Relaxed structures from a DFT study of Na on Zn's site in ZnS (F-43m)

They can include metastable forms and reference structures, such as a clean host or a free molecule. Learned potentials proposed many of the starting structures, and made any amorphous part.

A periodic cell (NaS128Zn127, charge -1), relaxed in HSE06:
256
Lattice="-10.8506 10.8506 10.8506 10.8506 -10.8506 10.8506 10.8506 10.8506 -10.8506" pbc="T T T"
S 9.496 9.493 -9.493
Zn 10.851 8.14 -8.139
Zn 10.844 5.431 -5.424
Zn 16.271 5.42 -5.419
Zn 8.134 8.141 -5.429
S 4.07 4.066 -4.067
S 14.924 4.073 -4.066
S 6.773 6.786 -4.074
S 12.199 6.821 -4.109
S 4.07 9.493 -4.067
S 9.489 9.502 -4.074
S 6.782 12.206 -4.067
Zn 5.433 2.714 -2.71
Zn 10.829 2.742 -2.734
Zn 2.714 5.416 -2.704
Zn 8.139 5.431 -2.719
Zn 13.535 5.447 -2.735
Zn 5.423 8.14 -2.712
Zn 10.844 8.137 -2.719
Zn 8.136 10.852 -2.712
Zn 5.423 13.565 -2.72
S 12.078 4.199 -1.485
S 4.072 1.36 -1.352
S 20.338 1.356 -1.357
S 1.352 4.065 -1.352
S 6.787 4.069 -1.356
S 4.07 6.78 -1.353
S 9.454 6.821 -1.364
S 1.359 9.496 -1.358
S 6.767 9.509 -1.356
S 12.207 9.488 -1.357
S 4.065 12.211 -1.36
S 1.36 14.916 -1.36
S 6.779 14.917 -1.358
S 4.066 17.631 -1.358
Zn 5.433 0.002 0.001
Zn 10.829 -0.021 0.028
Zn 21.693 0.002 -0.002
Zn 2.712 2.713 0
Zn 8.159 2.713 0
Na 13.564 2.712 -0.001
Zn 18.967 2.713 0
Zn 5.432 5.423 -0.001
Zn 10.828 5.447 -0.029
Zn 2.712 8.138 0
Zn 13.563 8.117 0
Zn 8.119 8.156 0.002
Zn 10.853 10.843 -0.002
Zn 0.008 10.86 -0.002
Zn 5.416 10.86 0.002
Zn 2.712 13.563 0
Zn 0.009 16.267 0.002
Zn 5.416 16.267 -0.002
S 4.07 -1.354 1.353
S 14.924 -1.353 1.361
S 1.352 1.36 1.352
S 6.787 1.356 1.356
S 17.629 1.352 1.361
S 4.072 4.065 1.352
S 9.497 4.073 1.361
S 1.354 6.78 1.354
S 6.779 6.782 1.358
S 12.202 6.779 1.361
S -1.342 9.509 1.356
S 4.066 9.496 1.358
S 9.493 9.496 1.358
S 1.36 12.211 1.36
S 6.779 12.21 1.358
S -1.355 14.917 1.358
S 4.065 14.916 1.36
S 1.359 17.63 1.358
S 12.077 1.227 1.486
S 15.049 4.199 1.487
Zn 10.844 -2.711 2.718
Zn 16.271 -2.707 2.708
Zn 2.715 0.009 2.704
Zn 8.139 -0.006 2.718
Zn 13.535 -0.022 2.734
Zn 18.982 0.004 2.708
Zn -0.008 2.714 2.71
Zn 5.433 2.711 2.71
Zn 10.829 2.684 2.734
Zn 16.297 2.74 2.734
Zn -2.714 5.431 2.718
Zn 2.71 5.416 2.704
Zn 8.144 5.42 2.707
Zn 13.591 5.447 2.734
Zn 0.001 8.14 2.713
Zn 5.425 8.136 2.711
Zn 10.855 8.132 2.708
Zn -2.711 10.852 2.712
Zn 2.714 10.853 2.72
Zn 8.14 10.851 2.711
Zn 0.002 13.565 2.72
Zn 5.422 13.562 2.72
Zn 2.711 16.274 2.72
S 4.07 -4.068 4.067
S 14.92 -4.071 4.07
S 6.774 -1.361 4.074
S 12.199 -1.396 4.108
S 17.631 -1.356 4.068
S 1.356 -1.342 4.055
S 9.454 1.349 4.109
S -1.355 1.355 4.07
S 4.07 1.359 4.067
S 14.924 1.352 4.066
S -4.03 4.076 4.108
S 1.354 4.066 4.067
S 6.779 4.07 4.07
S 12.202 4.074 4.066
S -1.349 6.786 4.074
S 4.068 6.767 4.055
S 9.494 6.781 4.068
S -4.065 9.502 4.074
S 1.355 9.494 4.067
S 6.786 9.489 4.061
S -1.358 12.206 4.067
S 4.068 12.207 4.075
S 1.356 14.92 4.075
S -1.362 17.637 4.061
Zn 10.85 -5.427 5.427
Zn 2.714 -2.694 5.407
Zn 8.134 -2.716 5.428
Zn 13.564 -2.731 5.443
Zn 0 0.001 5.423
Zn 5.424 0 5.427
Zn 10.844 -0.006 5.424
Zn 16.271 0.004 5.419
Zn -2.695 2.711 5.444
Zn 2.712 2.713 5.425
Zn 8.119 2.715 5.443
Zn 13.563 2.713 5.405
Zn -5.42 5.431 5.424
Zn 0.001 5.425 5.427
Zn 5.424 5.424 5.423
Zn 10.855 5.421 5.419
Zn -2.71 8.141 5.429
Zn 2.71 8.12 5.407
Zn 8.141 8.135 5.422
Zn 5.431 10.845 5.426
Zn -5.426 10.852 5.427
Zn 0.005 10.856 5.432
Zn -2.731 13.561 5.407
Zn 2.712 13.563 5.446
S 4.076 9.455 6.742
S 6.821 12.2 6.742
S -1.396 14.927 6.742
S 9.496 -6.78 6.78
S 6.78 -4.07 6.782
S 12.207 -4.083 6.796
S 4.07 -1.354 6.781
S 9.489 -1.361 6.789
S 1.359 1.355 6.783
S 6.767 1.357 6.796
S 12.206 1.356 6.775
S -1.342 4.068 6.796
S 4.066 4.071 6.783
S 9.493 4.07 6.784
S 14.919 4.069 6.776
S -4.065 6.787 6.789
S 1.355 6.78 6.781
S 6.786 6.774 6.777
S 12.205 6.783 6.784
S -6.783 9.509 6.796
S -1.356 9.495 6.782
S 9.501 9.489 6.777
S -4.071 12.206 6.781
S 1.351 12.203 6.785
Zn 10.842 -8.139 8.14
Zn 8.131 -5.43 8.142
Zn 5.42 -2.719 8.143
Zn 10.851 -2.715 8.139
Zn 2.711 -0.008 8.14
Zn 8.135 0.001 8.139
Zn 13.561 0.002 8.13
Zn 0.009 2.71 8.147
Zn 5.416 2.715 8.147
Zn 10.852 2.711 8.13
Zn -2.711 5.425 8.139
Zn 2.714 5.433 8.14
Zn 8.14 5.424 8.138
Zn 13.564 5.423 8.13
Zn -5.426 8.14 8.139
Zn 0.004 8.144 8.143
Zn 5.431 8.139 8.132
Zn 10.851 8.136 8.138
Zn 2.74 10.829 8.116
Zn 8.136 10.845 8.132
Zn -8.141 10.86 8.147
Zn -2.706 10.856 8.143
Zn 5.447 13.535 8.116
S 4.199 12.077 9.363
S 6.778 -6.777 9.489
S 4.073 -4.072 9.49
S 9.496 -4.068 9.493
S 6.782 -1.354 9.493
S -1.355 1.355 9.497
S 4.065 1.353 9.498
S 9.496 1.359 9.493
S 1.36 4.072 9.498
S 6.779 4.071 9.497
S -1.358 6.78 9.493
S 4.069 6.788 9.494
S 9.508 6.767 9.495
S -9.496 9.496 9.497
S -4.071 9.493 9.493
S 1.351 9.497 9.49
S 6.821 9.455 9.487
S -1.353 12.203 9.49
Zn 8.156 -2.694 10.849
Zn 5.422 5.433 10.849
Zn -2.731 8.12 10.849
Zn 5.446 10.83 10.822
Zn 5.446 -5.404 10.879
Zn 10.842 -5.428 10.852
Zn 5.423 -0.008 10.852
Zn -2.713 2.713 10.851
Zn 2.712 2.713 10.85
Zn 8.137 2.713 10.851
Zn 0.002 5.433 10.852
Zn -8.138 8.138 10.851
Zn 8.156 8.119 10.852
Zn 2.712 8.159 10.85
S 9.488 -6.782 12.207
S 6.821 -4.03 12.214
S 4.069 -1.362 12.207
S 1.36 1.353 12.203
S 6.779 1.355 12.204
S -1.355 4.071 12.204
S 4.065 4.072 12.203
S -4.084 6.767 12.206
S 1.356 6.788 12.207
S 6.782 6.779 12.208
S -1.396 9.455 12.214
Zn 5.431 -2.714 13.569
Zn 2.714 -0.008 13.561
Zn 0.009 2.715 13.554
Zn 5.416 2.71 13.554
Zn -2.715 5.424 13.563
Zn 2.711 5.433 13.561
Zn 8.135 5.425 13.562
Zn -5.427 8.136 13.563
S 1.355 -1.354 14.921
S -1.342 1.357 14.905
S 4.066 1.355 14.918
S -4.068 4.07 14.917
S 1.359 4.071 14.918
S 6.767 4.068 14.905
S -1.362 6.774 14.924
S 4.076 -4.029 14.959
Zn 2.711 -2.695 16.294
Zn 0.001 0 16.274
Zn -2.695 2.714 16.257
Zn 2.712 2.713 16.276
Zn 5.423 5.425 16.274
S 1.354 1.359 17.634

A periodic cell (NaS128Zn127, charge -1), relaxed in DD-r2SCAN (18.4% exact exchange):
256
Lattice="-10.7866 10.7866 10.7866 10.7866 -10.7866 10.7866 10.7866 10.7866 -10.7866" pbc="T T T"
S 9.44 9.437 -9.436
Zn 10.787 8.092 -8.091
S 6.741 9.438 -6.742
Zn 10.781 5.398 -5.391
Zn 16.175 5.389 -5.388
Zn 8.087 8.092 -5.396
S 12.128 6.781 -4.084
S 4.046 4.042 -4.043
S 14.836 4.05 -4.043
S 6.734 6.746 -4.049
S 4.046 9.437 -4.042
S 9.433 9.445 -4.049
S 6.742 12.133 -4.042
Zn 5.401 2.698 -2.694
Zn 10.765 2.723 -2.718
Zn 2.699 5.384 -2.687
Zn 8.092 5.398 -2.702
Zn 13.456 5.415 -2.718
Zn 5.392 8.092 -2.696
Zn 10.781 8.087 -2.702
Zn 8.088 10.787 -2.696
Zn 5.39 13.484 -2.705
S 12.005 4.174 -1.477
S 9.398 6.781 -1.354
S 1.351 9.44 -1.35
S 4.04 12.139 -1.352
S 1.352 14.827 -1.352
S 6.739 14.828 -1.35
S 4.041 17.526 -1.35
S 20.218 1.348 -1.348
S 4.048 1.352 -1.344
S 1.344 4.041 -1.344
S 6.747 4.045 -1.348
S 4.046 6.74 -1.345
S 12.134 9.432 -1.348
S 6.726 9.453 -1.347
Zn 5.401 0.002 0.001
Zn 10.765 -0.022 0.026
Zn 21.565 0.002 -0.001
Zn 2.696 2.697 0
Zn 8.11 2.697 0
Na 13.483 2.696 0
Zn 18.855 2.697 0
Zn 5.401 5.391 -0.001
Zn 10.764 5.415 -0.026
Zn 2.696 8.09 0
Zn 8.071 8.108 0.003
Zn 13.483 8.069 0
Zn 0.009 10.796 -0.003
Zn 5.383 10.796 0.003
Zn 10.788 10.778 -0.001
Zn 2.696 13.483 0
Zn 0.009 16.17 0.003
Zn 5.383 16.17 -0.003
S 4.046 -1.347 1.345
S 6.747 1.348 1.348
S 1.344 1.352 1.344
S 4.048 4.041 1.344
S 1.346 6.74 1.345
S -1.335 9.453 1.347
S 14.836 -1.346 1.353
S 17.525 1.343 1.353
S 9.44 4.05 1.353
S 6.739 6.743 1.35
S 12.129 6.739 1.353
S 4.041 9.44 1.35
S 9.436 9.441 1.35
S 1.352 12.139 1.352
S 6.739 12.138 1.35
S -1.347 14.828 1.35
S 4.04 14.827 1.352
S 1.351 17.526 1.35
S 12.005 1.219 1.477
S 14.96 4.174 1.477
Zn 10.781 -2.694 2.702
Zn 16.175 -2.691 2.693
Zn 2.699 0.009 2.687
Zn 8.092 -0.005 2.702
Zn 13.456 -0.022 2.718
Zn 18.87 0.004 2.693
Zn -0.009 2.698 2.694
Zn 5.401 2.695 2.694
Zn 10.765 2.67 2.718
Zn 16.201 2.723 2.718
Zn -2.7 5.398 2.702
Zn 2.693 5.384 2.687
Zn 8.095 5.389 2.693
Zn 13.509 5.415 2.718
Zn 0 8.092 2.696
Zn 5.392 8.088 2.696
Zn 10.79 8.084 2.693
Zn -2.696 10.787 2.696
Zn 2.697 10.789 2.705
Zn 8.091 10.787 2.696
Zn 0.002 13.484 2.705
Zn 5.39 13.482 2.705
Zn 2.695 16.177 2.705
S 4.046 -4.044 4.043
S 14.833 -4.048 4.046
S 6.734 -1.353 4.049
S 1.349 -1.334 4.031
S -1.347 1.346 4.046
S 14.836 1.343 4.043
S 4.046 1.351 4.043
S 1.346 4.042 4.043
S 6.739 4.047 4.046
S 12.129 4.05 4.043
S -1.342 6.746 4.049
S 4.043 6.727 4.031
S 9.438 6.741 4.045
S -4.042 9.445 4.049
S 1.346 9.437 4.043
S 6.745 9.434 4.038
S -1.35 12.133 4.043
S -1.353 17.532 4.038
S 12.128 -1.388 4.084
S 9.398 1.342 4.084
S -4.006 4.051 4.084
S 4.044 12.135 4.051
S 1.348 14.831 4.051
Zn 10.787 -5.394 5.395
Zn 2.699 -2.678 5.375
Zn 8.087 -2.699 5.396
Zn 13.485 -2.715 5.412
Zn 0 0.001 5.392
Zn 5.392 0.001 5.395
Zn 10.781 -0.005 5.391
Zn 16.175 0.004 5.388
Zn -2.679 2.694 5.412
Zn 2.696 2.697 5.393
Zn 8.071 2.699 5.412
Zn 13.483 2.697 5.372
Zn -5.389 5.398 5.391
Zn 0 5.392 5.395
Zn 5.392 5.392 5.392
Zn 10.79 5.389 5.388
Zn -2.695 8.092 5.396
Zn 2.693 8.071 5.375
Zn 8.092 8.087 5.391
Zn -5.395 10.787 5.395
Zn 0.003 10.791 5.399
Zn 5.398 10.781 5.396
Zn -2.716 13.48 5.375
Zn 2.696 13.483 5.414
S 9.44 -6.74 6.74
S 6.741 -4.045 6.742
S 9.434 -1.353 6.749
S 4.046 -1.346 6.74
S 1.351 1.346 6.744
S 12.135 1.348 6.735
S 4.041 4.047 6.744
S 9.436 4.047 6.744
S 14.831 4.045 6.735
S -4.042 6.746 6.749
S 1.346 6.739 6.74
S 6.745 6.734 6.738
S 12.132 6.743 6.744
S -1.349 9.438 6.742
S 4.05 9.399 6.702
S 9.445 9.434 6.738
S -4.048 12.133 6.74
S 1.343 12.13 6.744
S 6.78 12.129 6.702
S -1.388 14.838 6.702
S 12.135 -4.06 6.756
S 6.726 1.349 6.756
S -1.335 4.044 6.756
S -6.743 9.453 6.756
Zn 10.778 -8.091 8.092
Zn 8.084 -5.398 8.094
Zn 5.388 -2.702 8.094
Zn 10.787 -2.699 8.091
Zn 2.695 -0.008 8.092
Zn 8.088 0.001 8.091
Zn 13.481 0.002 8.082
Zn 0.009 2.694 8.099
Zn 5.383 2.699 8.099
Zn 10.788 2.695 8.082
Zn -2.696 5.392 8.091
Zn 2.697 5.401 8.092
Zn 8.091 5.392 8.091
Zn 13.484 5.391 8.082
Zn -5.395 8.092 8.091
Zn 0.003 8.096 8.094
Zn 5.398 8.092 8.085
Zn 10.787 8.088 8.091
Zn -8.093 10.796 8.099
Zn -2.692 10.791 8.094
Zn 2.722 10.765 8.069
Zn 8.087 10.781 8.085
Zn 5.414 13.457 8.069
S 4.173 12.006 9.309
S 6.739 -6.737 9.434
S 4.049 -4.047 9.433
S 9.44 -4.044 9.436
S 6.742 -1.346 9.437
S -1.347 1.346 9.441
S 4.04 1.345 9.442
S 9.44 1.351 9.436
S 1.352 4.048 9.442
S 6.739 4.047 9.441
S -1.35 6.739 9.437
S 4.044 6.748 9.439
S 9.452 6.727 9.44
S -9.441 9.44 9.441
S -4.048 9.437 9.437
S 1.343 9.441 9.433
S 6.78 9.399 9.432
S -1.347 12.13 9.433
Zn 5.414 -5.372 10.813
Zn 10.778 -5.396 10.788
Zn 8.108 -2.678 10.784
Zn 5.39 -0.008 10.788
Zn -2.697 2.697 10.787
Zn 2.696 2.696 10.787
Zn 8.089 2.697 10.787
Zn 0.002 5.401 10.788
Zn 5.39 5.401 10.786
Zn -8.091 8.09 10.787
Zn -2.716 8.071 10.784
Zn 2.696 8.111 10.787
Zn 8.108 8.071 10.789
Zn 5.414 10.765 10.761
S 9.431 -6.742 12.135
S 6.78 -4.006 12.141
S 4.044 -1.355 12.135
S 1.352 1.345 12.131
S 6.739 1.346 12.132
S -1.347 4.047 12.132
S 4.04 4.048 12.131
S -4.06 6.727 12.134
S 1.348 6.748 12.135
S 6.742 6.739 12.137
S -1.388 9.399 12.141
Zn 5.398 -2.699 13.489
Zn 2.697 -0.008 13.481
Zn 0.009 2.699 13.474
Zn 5.383 2.694 13.474
Zn -2.699 5.392 13.482
Zn 2.695 5.401 13.481
Zn 8.088 5.392 13.483
Zn -5.395 8.088 13.482
S 1.346 -1.346 14.833
S -1.335 1.349 14.817
S 4.041 1.346 14.83
S -4.044 4.047 14.829
S 1.351 4.047 14.83
S 6.726 4.044 14.817
S -1.353 6.734 14.836
S 4.05 -4.006 14.871
Zn 2.693 -2.678 16.199
Zn 0 0.001 16.178
Zn -2.679 2.699 16.161
Zn 2.696 2.697 16.18
Zn 5.392 5.392 16.178
S 1.346 1.351 17.53

A periodic cell (NaS128Zn127, charge -1), relaxed in r2SCAN:
256
Lattice="-10.7804 10.7804 10.7804 10.7804 -10.7804 10.7804 10.7804 10.7804 -10.7804" pbc="T T T"
S 9.434 9.431 -9.431
Zn 10.781 8.087 -8.086
S 6.737 9.433 -6.738
Zn 10.774 5.396 -5.388
Zn 16.166 5.386 -5.384
Zn 8.082 8.088 -5.393
S 12.121 6.778 -4.083
S 4.044 4.04 -4.041
S 14.827 4.047 -4.039
S 6.73 6.742 -4.047
S 4.044 9.432 -4.04
S 9.428 9.44 -4.047
S 6.738 12.126 -4.04
Zn 5.398 2.696 -2.693
Zn 10.757 2.722 -2.718
Zn 2.697 5.38 -2.685
Zn 8.087 5.396 -2.701
Zn 13.448 5.413 -2.718
Zn 5.389 8.087 -2.694
Zn 10.774 8.083 -2.701
Zn 8.083 10.781 -2.694
Zn 5.387 13.477 -2.703
S 11.997 4.173 -1.478
S 9.392 6.778 -1.354
S 4.038 12.132 -1.351
S 1.351 14.819 -1.351
S 20.206 1.348 -1.347
S 4.046 1.352 -1.343
S 1.343 4.038 -1.343
S 6.744 4.042 -1.347
S 4.044 6.736 -1.344
S 1.35 9.435 -1.349
S 6.722 9.448 -1.347
S 12.127 9.426 -1.347
S 6.735 14.82 -1.349
S 4.039 17.516 -1.349
Zn 5.398 0.002 0.001
Zn 10.757 -0.023 0.027
Zn 21.552 0.002 -0.001
Zn 2.694 2.695 0
Zn 8.106 2.695 0
Na 13.475 2.695 0
Zn 18.844 2.695 0
Zn 5.398 5.388 -0.001
Zn 10.757 5.413 -0.027
Zn 2.694 8.085 0
Zn 8.065 8.105 0.002
Zn 13.475 8.064 0
Zn 0.009 10.79 -0.003
Zn 5.38 10.79 0.003
Zn 10.782 10.772 -0.001
Zn 2.694 13.475 0
Zn 0.009 16.161 0.003
Zn 5.38 16.161 -0.003
S 4.044 -1.346 1.345
S 6.744 1.348 1.347
S 1.343 1.352 1.343
S 4.046 4.038 1.343
S 1.345 6.736 1.345
S 6.735 6.739 1.349
S -1.333 9.448 1.347
S 4.039 9.435 1.35
S 9.431 9.435 1.349
S 6.735 12.131 1.35
S -1.346 14.82 1.35
S 1.35 17.516 1.35
S 14.827 -1.345 1.352
S 17.514 1.343 1.352
S 9.435 4.047 1.352
S 12.123 6.734 1.352
S 1.351 12.132 1.351
S 4.038 14.819 1.351
S 11.997 1.217 1.478
S 14.953 4.173 1.478
Zn 10.774 -2.693 2.701
Zn 16.166 -2.689 2.691
Zn 2.697 0.009 2.686
Zn 8.087 -0.006 2.701
Zn 13.448 -0.023 2.718
Zn 18.859 0.004 2.691
Zn -0.009 2.696 2.693
Zn 5.398 2.694 2.693
Zn 10.757 2.668 2.718
Zn 16.193 2.722 2.718
Zn -2.698 5.396 2.701
Zn 2.692 5.38 2.686
Zn 8.091 5.386 2.691
Zn 13.502 5.413 2.718
Zn 0 8.087 2.694
Zn 5.389 8.083 2.694
Zn 10.784 8.079 2.691
Zn -2.694 10.781 2.694
Zn 2.696 10.783 2.703
Zn 8.087 10.781 2.694
Zn 0.002 13.477 2.703
Zn 5.387 13.474 2.703
Zn 2.693 16.168 2.703
S 4.044 -4.042 4.041
S 14.824 -4.045 4.044
S 6.73 -1.352 4.047
S 1.348 -1.333 4.028
S -1.346 1.346 4.044
S 14.827 1.343 4.04
S 4.044 1.35 4.041
S 1.345 4.04 4.041
S 6.735 4.044 4.044
S 12.123 4.047 4.04
S -1.341 6.742 4.047
S 4.041 6.723 4.028
S 9.433 6.737 4.042
S -4.039 9.44 4.047
S 1.345 9.432 4.041
S 6.741 9.428 4.035
S -1.349 12.126 4.041
S 4.042 12.128 4.049
S 1.347 14.823 4.049
S -1.353 17.522 4.035
S 12.121 -1.388 4.083
S 9.392 1.341 4.083
S -4.003 4.049 4.083
Zn 10.78 -5.391 5.392
Zn 2.697 -2.676 5.371
Zn 8.082 -2.698 5.393
Zn 13.477 -2.715 5.41
Zn 0 0.001 5.388
Zn 5.389 0.001 5.392
Zn 10.774 -0.006 5.388
Zn 16.166 0.004 5.384
Zn -2.677 2.693 5.41
Zn 2.694 2.695 5.39
Zn 8.065 2.697 5.41
Zn 13.475 2.695 5.369
Zn -5.385 5.396 5.388
Zn 0 5.389 5.392
Zn 5.389 5.389 5.388
Zn 10.784 5.386 5.384
Zn -2.693 8.088 5.393
Zn 2.692 8.066 5.371
Zn 8.087 8.082 5.388
Zn -5.392 10.781 5.392
Zn 0.004 10.785 5.396
Zn 5.395 10.775 5.392
Zn -2.715 13.473 5.371
Zn 2.694 13.475 5.411
S 9.434 -6.736 6.737
S 6.737 -4.043 6.738
S 9.428 -1.352 6.745
S 4.044 -1.346 6.737
S 1.35 1.346 6.74
S 12.128 1.348 6.731
S 4.039 4.044 6.74
S 9.431 4.044 6.74
S 14.822 4.042 6.731
S -4.039 6.742 6.745
S 1.345 6.736 6.737
S 6.741 6.73 6.734
S 12.126 6.739 6.74
S -1.348 9.433 6.738
S 4.048 9.393 6.698
S 9.44 9.428 6.734
S -4.046 12.126 6.737
S 1.342 12.123 6.741
S 6.777 12.121 6.698
S -1.388 14.829 6.698
S 12.128 -4.058 6.753
S 6.722 1.348 6.753
S -1.333 4.042 6.753
S -6.739 9.448 6.753
Zn 10.772 -8.087 8.088
Zn 8.079 -5.395 8.09
Zn 5.385 -2.701 8.09
Zn 10.781 -2.697 8.086
Zn 2.693 -0.008 8.088
Zn 8.083 0.001 8.086
Zn 13.474 0.002 8.077
Zn 0.009 2.692 8.095
Zn 5.38 2.698 8.095
Zn 10.782 2.694 8.077
Zn -2.694 5.389 8.086
Zn 2.696 5.398 8.088
Zn 8.087 5.389 8.086
Zn 13.476 5.388 8.077
Zn -5.392 8.087 8.086
Zn 0.004 8.091 8.09
Zn 5.395 8.087 8.08
Zn 10.781 8.083 8.086
Zn -8.089 10.79 8.095
Zn -2.69 10.785 8.09
Zn 2.721 10.758 8.063
Zn 8.083 10.775 8.08
Zn 5.412 13.449 8.063
S 4.172 11.998 9.303
S 6.734 -6.733 9.428
S 4.047 -4.046 9.428
S 9.434 -4.042 9.431
S 6.738 -1.346 9.431
S -1.346 1.346 9.436
S 4.038 1.344 9.437
S 9.434 1.35 9.431
S 1.351 4.046 9.437
S 6.735 4.044 9.436
S -1.35 6.736 9.431
S 4.042 6.744 9.433
S 9.447 6.723 9.434
S -9.435 9.435 9.436
S -4.046 9.431 9.431
S 1.342 9.436 9.428
S 6.777 9.393 9.427
S -1.345 12.123 9.428
Zn 5.412 -5.368 10.807
Zn 10.772 -5.393 10.782
Zn 8.104 -2.676 10.778
Zn 5.387 -0.008 10.782
Zn -2.696 2.695 10.781
Zn 2.694 2.695 10.781
Zn 8.085 2.695 10.781
Zn 0.002 5.398 10.782
Zn 5.387 5.398 10.779
Zn -8.086 8.085 10.781
Zn -2.715 8.066 10.778
Zn 2.694 8.106 10.781
Zn 8.104 8.066 10.783
Zn 5.412 10.758 10.754
S 9.426 -6.738 12.128
S 6.777 -4.003 12.134
S 4.042 -1.354 12.128
S 1.351 1.344 12.124
S 6.735 1.346 12.125
S -1.346 4.044 12.125
S 4.038 4.046 12.124
S -4.058 6.723 12.127
S 1.347 6.744 12.128
S 6.738 6.735 12.13
S -1.388 9.393 12.134
Zn 5.395 -2.697 13.481
Zn 2.696 -0.008 13.473
Zn 0.009 2.698 13.466
Zn 5.38 2.692 13.466
Zn -2.698 5.389 13.475
Zn 2.693 5.398 13.473
Zn 8.083 5.389 13.475
Zn -5.392 8.083 13.475
S 1.345 -1.346 14.824
S -1.333 1.348 14.808
S 4.039 1.346 14.821
S -4.042 4.044 14.821
S 1.35 4.044 14.821
S 6.722 4.042 14.808
S -1.353 6.73 14.828
S 4.048 -4.003 14.863
Zn 2.692 -2.676 16.19
Zn 0 0.001 16.169
Zn -2.677 2.697 16.152
Zn 2.694 2.695 16.171
Zn 5.389 5.389 16.169
S 1.345 1.35 17.52
